Relaxed surfaces of Mo3Se4 (R-3)

Miller indices refer to the conventional cell with roughly a = 9.5 Å, c = 11.2 Å. A slab's termination, or an adsorbate's site, needn't be the most stable one. Unless it was free, the lattice is the bulk crystal's, which may come from another functional.

A (10-11) slab with N added as an adsorbate (12 Mo, 1 N and 16 Se atoms), relaxed in r2SCAN with the first 14 atoms held:
29
Lattice="6.7758 0 0 -0.2124 6.7725 0 0 0 26.4236" pbc="T T F"
Se 4.665 2.389 6.038
Se 1.224 1.295 6.638
Mo 2.505 3.44 6.843
Se 3.771 5.651 6.974
Se 0.427 4.667 7.692
Mo 3.386 1.276 8.005
Mo 4.792 3.602 8.272
Mo 1.202 2.467 8.9
Mo 2.56 4.808 9.142
Se 5.55 1.417 9.386
Se 2.243 0.445 10.18
Mo 3.489 2.67 10.41
Se 4.755 4.877 10.457
Se 1.239 3.753 11.096
Se 4.493 2.094 12.78
Se 1.008 0.945 13.442
Mo 2.234 3.175 13.533
Se 3.535 5.369 13.794
Se 0.201 4.356 14.573
Mo 3.189 1.036 14.77
Mo 4.527 3.31 15.018
Mo 1.032 2.157 15.682
Mo 2.378 4.399 15.948
Se 5.337 1.13 16.215
Se 2.062 0.123 16.943
Se 4.564 4.389 17.315
Mo 3.503 2.142 17.813
Se 1.231 3.284 17.977
N 3.978 1.804 19.354

A (10-11) slab with N added as an adsorbate (12 Mo, 1 N and 16 Se atoms), relaxed in r2SCAN with the first 14 atoms held:
29
Lattice="6.7758 0 0 -0.2124 6.7725 0 0 0 26.4236" pbc="T T F"
Se 4.665 2.389 6.038
Se 1.224 1.295 6.638
Mo 2.505 3.44 6.843
Se 3.771 5.651 6.974
Se 0.427 4.667 7.692
Mo 3.386 1.276 8.005
Mo 4.792 3.602 8.272
Mo 1.202 2.467 8.9
Mo 2.56 4.808 9.142
Se 5.55 1.417 9.386
Se 2.243 0.445 10.18
Mo 3.489 2.67 10.41
Se 4.755 4.877 10.457
Se 1.239 3.753 11.096
Se 4.443 2.107 12.804
Se 0.982 1.013 13.429
Mo 2.206 3.245 13.571
Se 3.447 5.446 13.821
Se 0.182 4.505 14.576
Mo 3.132 1.098 14.776
Mo 4.498 3.397 14.965
Mo 0.962 2.233 15.623
Mo 2.312 4.675 16.08
Se 5.275 1.203 16.214
Se 1.97 0.299 17.03
Se 4.783 4.713 17.123
Mo 3.294 2.516 17.203
Se 0.855 3.336 17.836
N 3.122 4.342 17.96

A (10-11) slab with N added as an adsorbate (12 Mo, 1 N and 16 Se atoms), relaxed in r2SCAN with the first 14 atoms held:
29
Lattice="6.7758 0 0 -0.2124 6.7725 0 0 0 26.4236" pbc="T T F"
Se 4.665 2.389 6.038
Se 1.224 1.295 6.638
Mo 2.505 3.44 6.843
Se 3.771 5.651 6.974
Se 0.427 4.667 7.692
Mo 3.386 1.276 8.005
Mo 4.792 3.602 8.272
Mo 1.202 2.467 8.9
Mo 2.56 4.808 9.142
Se 5.55 1.417 9.386
Se 2.243 0.445 10.18
Mo 3.489 2.67 10.41
Se 4.755 4.877 10.457
Se 1.239 3.753 11.096
Se 4.408 2.131 12.828
Se 0.935 1.045 13.443
Mo 2.172 3.272 13.576
Se 3.433 5.487 13.86
Se 0.148 4.523 14.495
Mo 3.081 1.137 14.805
Mo 4.457 3.421 14.989
Mo 0.895 2.27 15.627
Mo 2.209 4.691 16.066
Se 5.229 1.284 16.305
Se 1.901 0.312 17.009
Se 4.657 4.706 17.079
Mo 3.167 2.536 17.224
Se 0.7 3.472 17.872
N 2.466 4.172 18.074

A (2-1-13) slab (24 Mo and 32 Se atoms), relaxed in r2SCAN:
56
Lattice="6.7758 0 0 -0.2124 15.3385 0 0 0 28.7056" pbc="T T F"
Se 4.496 14.059 7.243
Se 1.145 12.851 7.303
Mo 2.35 14.734 8.479
Mo 3.23 12.3 8.588
Se 3.828 1.319 9.549
Se 0.472 0.124 9.736
Mo 4.605 14.268 9.806
Se 5.406 11.801 9.868
Mo 1.038 12.967 9.875
Se 2.158 10.571 10.052
Se 4.451 4.861 10.303
Se 1.018 3.607 10.351
Mo 2.378 14.966 11.128
Mo 3.268 12.462 11.343
Mo 2.288 5.45 11.49
Mo 3.175 2.989 11.564
Se 4.599 14.398 12.323
Se 1.06 13.137 12.415
Se 3.546 7.37 12.585
Mo 4.572 4.957 12.843
Se 0.204 6.161 12.784
Se 5.339 2.507 12.874
Mo 0.992 3.658 12.901
Se 2.05 1.276 13.14
Se 0.763 9.62 13.343
Se 4.266 10.901 13.261
Mo 2.332 5.65 14.148
Mo 3.268 3.177 14.341
Mo 2.022 11.581 14.364
Mo 2.957 9.108 14.557
Se 1.023 3.857 15.445
Se 4.527 5.138 15.363
Se 3.24 13.482 15.565
Mo 4.297 11.1 15.805
Se -0.05 12.251 15.831
Se 5.085 8.597 15.922
Mo 0.718 9.801 15.862
Se 1.743 7.388 16.12
Se 4.229 1.621 16.29
Se 0.69 0.36 16.383
Mo 2.114 11.769 17.142
Mo 3.001 9.308 17.216
Mo 2.021 2.297 17.363
Mo 2.699 15.131 17.577
Se 0.838 9.897 18.403
Se 4.271 11.151 18.355
Se 3.131 4.187 18.653
Mo 4.252 1.791 18.83
Se 6.659 2.957 18.837
Mo 0.685 0.49 18.899
Se 4.817 14.634 18.969
Se 1.461 13.439 19.157
Mo 2.059 2.458 20.117
Mo 2.939 0.024 20.227
Se 4.145 1.907 21.403
Se 0.793 0.699 21.463

A (21-31) slab (24 Mo and 32 Se atoms), relaxed in r2SCAN:
56
Lattice="6.7758 0 0 -0.6371 14.9465 0 0 0 29.0035" pbc="T T F"
Se 4.037 0.01 7.338
Se 4.408 11.577 7.965
Mo 2.285 12.849 8.165
Se 0.144 14.343 8.373
Se 0.949 10.912 9.013
Mo 4.523 13.686 9.402
Mo 2.922 0.158 9.596
Mo 3.138 11.502 10.252
Se 3.763 8.905 10.369
Mo 0.959 12.976 10.496
Se 5.014 0.952 10.687
Se 4.645 5.567 11.012
Mo 2.495 6.876 11.251
Se 5.298 12.271 11.391
Se 0.417 8.354 11.455
Mo 3.234 13.821 11.697
Se 1.622 0.251 11.791
Se 1.21 4.875 12.037
Mo 4.781 7.659 12.458
Se 1.962 11.771 12.547
Mo 2.555 9.135 12.68
Mo 3.377 5.458 13.277
Se 3.909 2.871 13.416
Mo 1.194 6.946 13.526
Se 4.745 9.799 13.812
Se 4.254 14.475 14.089
Mo 2.642 0.797 14.231
Se 5.543 6.213 14.442
Se 0.596 2.398 14.562
Mo 3.496 7.814 14.773
Se 1.248 9.082 14.915
Se 0.757 13.758 15.191
Mo 4.945 1.665 15.478
Se 2.23 5.74 15.588
Mo 2.762 3.152 15.726
Mo 2.947 14.422 16.323
Mo 1.357 0.951 16.545
Se 3.539 11.786 16.457
Se 4.929 3.735 16.967
Se 4.516 8.36 17.212
Mo 2.267 9.736 17.307
Se 5.721 0.257 17.548
Se 0.204 11.286 17.612
Mo 3.643 1.734 17.753
Se 1.494 3.043 17.992
Se 1.125 7.658 18.317
Mo 4.542 10.581 18.507
Se 1.739 14.652 18.634
Mo 2.364 12.055 18.752
Mo 3.216 8.453 19.407
Mo 0.979 9.871 19.602
Se 4.553 12.645 19.991
Se 5.358 9.214 20.63
Mo 3.217 10.708 20.838
Se 1.094 11.98 21.039
Se 2.102 8.601 21.665

A (3-1-21) slab (24 Mo and 32 Se atoms), relaxed in r2SCAN:
56
Lattice="6.7758 0 0 0.6371 14.9465 0 0 0 29.8415" pbc="T T F"
Se 2.869 7.243 7.345
Se 6.14 7.415 8.529
Mo 3.996 8.766 9.018
Mo 4.003 6.118 9.295
Se 1.907 10.073 9.398
Mo 1.759 7.541 9.753
Se 1.88 4.993 9.941
Se 3.154 13.35 10.343
Se 5.305 10.207 10.653
Mo 5.329 7.659 11.039
Se 5.335 5.111 11.156
Mo 3.063 9.074 11.459
Se 6.428 13.613 11.523
Mo 3.152 6.349 11.776
Mo 4.27 14.886 12.03
Se 0.993 7.669 12.191
Mo 4.344 12.184 12.256
Se 1.527 1.236 12.442
Mo 2.066 13.649 12.695
Se 2.128 11.094 12.927
Se 4.333 7.993 13.397
Se 2.582 4.361 13.456
Se 4.904 1.388 13.722
Mo 5.619 13.766 14.023
Se 5.632 11.205 14.185
Mo 2.693 0.194 14.461
Se 5.928 4.734 14.688
Mo 3.469 12.412 14.77
Mo 3.732 6 15.071
Se 1.273 13.678 15.153
Mo 3.871 3.272 15.381
Se 1.569 7.207 15.656
Mo 1.582 4.647 15.819
Se 1.659 2.077 16.12
Se 2.867 10.419 16.445
Se 4.619 14.051 16.386
Se 5.072 7.318 16.914
Mo 5.135 4.763 17.147
Se 5.037 2.23 17.4
Mo 2.857 6.228 17.585
Se 6.208 10.744 17.65
Mo 2.931 3.526 17.812
Mo 4.049 12.063 18.066
Se 0.773 4.799 18.318
Mo 4.138 9.338 18.382
Se 1.865 13.301 18.685
Mo 1.871 10.753 18.803
Se 1.895 8.206 19.188
Se 4.047 5.063 19.499
Se 5.32 13.42 19.9
Mo 5.441 10.871 20.088
Se 5.293 8.34 20.444
Mo 3.197 12.295 20.546
Mo 3.204 9.646 20.824
Se 1.061 10.998 21.312
Se 4.332 11.169 22.496
